Relaxed structures from a DFT study of the aqueous equilibrium [Ti(OH)4(H2O)2] + C5H2F6O2 ⇌ [Ti(C5HF6O2)(OH)3(H2O)] + 2 H2O; ligand, in any protonation state: hexafluoroacetylacetonate

They can include metastable forms and fragments. Learned potentials proposed many of the starting structures.

A dissolved species (5 C, 6 F, 6 H, 6 O and 1 Ti atoms, singlet), relaxed in B3LYP-D4 in a continuum of water:
24
pbc="F F F"
Ti -0.896 1.213 -1.247
F -0.052 -1.244 3.619
C -0.614 -0.231 2.948
F -0.161 0.918 3.483
F -1.941 -0.28 3.164
C -0.315 -0.26 1.434
O -0.873 0.67 0.799
C 0.516 -1.259 0.918
C 0.804 -1.279 -0.45
C 1.718 -2.387 -1.017
F 2.788 -1.841 -1.621
F 1.055 -3.105 -1.943
F 2.165 -3.237 -0.083
O 0.4 -0.472 -1.325
H 0.936 -2.014 1.576
O -1.609 2.835 -0.786
O -2.382 0.147 -1.432
O 1.07 2.105 -0.63
O -0.497 1.506 -2.994
H -2.077 3.014 0.044
H -2.849 -0.197 -0.654
H 1.727 1.525 -0.211
H 0.978 2.866 -0.033
H 0.11 1.004 -3.561

A dissolved species (5 C, 6 F, 4 H, 5 O and 1 Ti atoms, singlet), relaxed in B3LYP-D4 in a continuum of water:
21
pbc="F F F"
Ti -1.942 0.091 -0.008
F 1.046 -2.759 -2.356
C 1.27 -2.707 -1.031
F 2.588 -2.827 -0.831
F 0.669 -3.773 -0.476
C 0.689 -1.403 -0.446
O -0.561 -1.304 -0.591
C 1.538 -0.473 0.157
C 1 0.719 0.649
C 1.932 1.778 1.274
F 1.489 2.132 2.492
F 1.944 2.885 0.51
F 3.195 1.354 1.402
O -0.212 1.064 0.626
H 2.605 -0.666 0.226
O -2.618 -0.643 1.293
O -2.635 2.088 0.174
O -3.003 -0.147 -1.506
H -2.024 2.779 0.482
H -3.143 2.465 -0.564
H -3.829 -0.653 -1.477

A dissolved species (5 C, 6 F, 8 H, 7 O and 1 Ti atoms, singlet), relaxed in B3LYP-D4 in a continuum of water:
27
pbc="F F F"
Ti 1.609 1.22 -0.984
F -3.558 -0.551 2.793
C -2.454 -1.326 2.803
F -2.85 -2.588 2.54
F -1.957 -1.308 4.044
C -1.411 -0.828 1.756
O -0.327 -0.442 2.205
C -1.856 -0.887 0.406
C -1.053 -0.566 -0.675
C -1.66 -0.655 -2.094
F -2.871 -1.231 -2.131
F -1.784 0.577 -2.627
F -0.852 -1.361 -2.908
O 0.159 -0.208 -0.655
H -2.873 -1.227 0.216
O 0.401 2.587 -0.783
O 3.22 2.081 -0.839
O 1.642 1.094 1.213
O 1.58 1.011 -2.792
O 2.785 -0.671 -0.759
H 2.472 0.78 1.602
H 0.305 3.033 0.075
H 3.498 2.599 -0.067
H 0.928 0.491 1.547
H 1.037 0.381 -3.291
H 3.586 -0.59 -0.215
H 2.283 -1.413 -0.382

A dissolved species (5 C, 6 F, 6 H, 6 O and 1 Ti atoms, singlet), relaxed in B3LYP-D4 in a continuum of water:
24
pbc="F F F"
Ti 1.775 0.097 0.637
F -2.655 0.861 2.375
C -2.425 1.501 1.215
F -3.57 1.513 0.52
F -2.111 2.775 1.512
C -1.26 0.828 0.457
O -0.182 0.825 1.099
C -1.488 0.298 -0.819
C -0.436 -0.31 -1.505
C -0.686 -0.907 -2.906
F -0.474 -2.237 -2.883
F -1.931 -0.7 -3.355
F 0.167 -0.378 -3.799
O 0.752 -0.452 -1.11
H -2.474 0.36 -1.27
O 2.103 0.339 2.423
O 3.211 -0.918 0.142
O 0.736 -1.818 1.252
O 2.269 1.701 -0.084
H 1.183 -2.304 1.964
H 2.223 2.544 0.395
H 3.238 -1.888 0.179
H 0.587 -2.466 0.544
H 1.447 0.736 3.018

A dissolved species with 12 outer waters (5 C, 6 F, 30 H, 18 O and 1 Ti atoms, singlet), relaxed in B3LYP-D4 in a continuum of water:
60
pbc="F F F"
Ti 0.315 0.316 -0.28
F -3.906 1.607 1.532
C -3.577 2.36 0.465
F -4.704 2.618 -0.213
F -3.101 3.529 0.928
C -2.504 1.64 -0.381
O -1.441 1.421 0.25
C -2.792 1.312 -1.711
C -1.819 0.703 -2.511
C -2.15 0.375 -3.983
F -2.136 -0.959 -4.168
F -3.35 0.826 -4.373
F -1.226 0.905 -4.803
O -0.658 0.364 -2.174
H -3.763 1.558 -2.131
O 0.777 0.342 1.504
O 1.511 -0.972 -0.869
O -1.143 -1.231 -0.021
O 1.132 1.854 -0.828
H -1.672 -1.335 0.813
H 1.992 2.168 -0.423
H 1.591 -1.78 -0.302
H -0.966 -2.137 -0.386
H 0.988 1.206 1.956
O -0.034 4.648 1.685
H -0.138 4.537 0.705
H 0.359 5.526 1.8
O 0.829 -2.429 -3.115
H 1.15 -1.816 -2.411
H 1.619 -2.909 -3.408
O 0.247 -1.933 2.91
H 0.432 -1.046 2.51
H 0.656 -1.916 3.789
O -0.504 -3.662 -1.018
H 0.242 -3.728 -0.38
H -0.08 -3.358 -1.856
O 4.148 -0.058 -0.177
H 3.299 -0.327 -0.589
H 4.035 -0.361 0.752
O -2.145 -5.867 -1.235
H -1.52 -5.107 -1.164
H -1.575 -6.644 -1.337
O 3.405 2.574 0.381
H 2.976 2.572 1.263
H 3.778 1.669 0.255
O 1.595 2.667 2.544
H 1.003 3.421 2.274
H 1.71 2.744 3.503
O 1.514 -3.2 0.797
H 1.125 -2.855 1.636
H 2.314 -3.686 1.047
O -2.403 -1.575 2.331
H -2.936 -2.385 2.354
H -1.54 -1.819 2.741
O -0.314 4.15 -0.995
H 0.199 3.303 -1.014
H 0.189 4.76 -1.555
O 3.319 -0.641 2.404
H 3.213 -1.587 2.588
H 2.434 -0.352 2.096

A dissolved species with 12 outer waters (5 C, 6 F, 30 H, 18 O and 1 Ti atoms, singlet), relaxed in B3LYP-D4 in a continuum of water:
60
pbc="F F F"
Ti 0.127 -0.485 0.104
F -4.856 0.242 1.267
C -4.015 1.166 0.756
F -4.736 1.966 -0.047
F -3.559 1.905 1.771
C -2.857 0.472 -0.003
O -1.786 0.377 0.634
C -3.121 0.001 -1.301
C -2.109 -0.608 -2.037
C -2.412 -1.124 -3.458
F -2.315 -2.467 -3.491
F -3.637 -0.794 -3.89
F -1.521 -0.636 -4.337
O -0.917 -0.811 -1.677
H -4.109 0.133 -1.735
O 0.577 -0.186 1.865
O 1.536 -1.542 -0.44
O -0.983 -2.249 0.671
O 0.639 1.137 -0.599
H -1.165 -2.29 1.641
H 1.402 1.635 -0.18
H 1.834 -2.326 0.092
H -0.62 -3.136 0.388
H 0.628 0.735 2.242
O 2.346 -1.83 3.162
H 1.752 -1.184 2.708
H 3.183 -1.359 3.291
O -1.281 3.16 -0.742
H -0.67 2.39 -0.696
H -0.948 3.674 -1.513
O 0.859 1.715 -3.277
H 0.806 1.441 -2.329
H 1.796 1.634 -3.509
O -0.966 4.043 1.792
H -1.083 3.8 0.834
H -0.611 4.944 1.785
O 0.101 -4.56 -0.14
H 0.343 -4.281 -1.052
H 0.93 -4.422 0.366
O 2.685 2.326 0.645
H 2.221 2.366 1.509
H 3.207 1.489 0.66
O -0.197 4.245 -3.081
H 0.513 4.889 -2.938
H 0.265 3.382 -3.226
O 2.405 -3.612 1.127
H 2.466 -3.039 1.937
H 3.31 -3.898 0.932
O 3.894 -0.154 0.35
H 3.097 -0.623 0.018
H 4.101 -0.599 1.186
O 0.87 2.32 2.769
H 0.182 2.969 2.455
H 0.972 2.469 3.72
O -1.21 -1.756 3.344
H -0.738 -2.351 3.947
H -0.532 -1.111 3.043
O 0.938 -3.324 -2.528
H 1.776 -3.682 -2.856
H 1.195 -2.587 -1.93
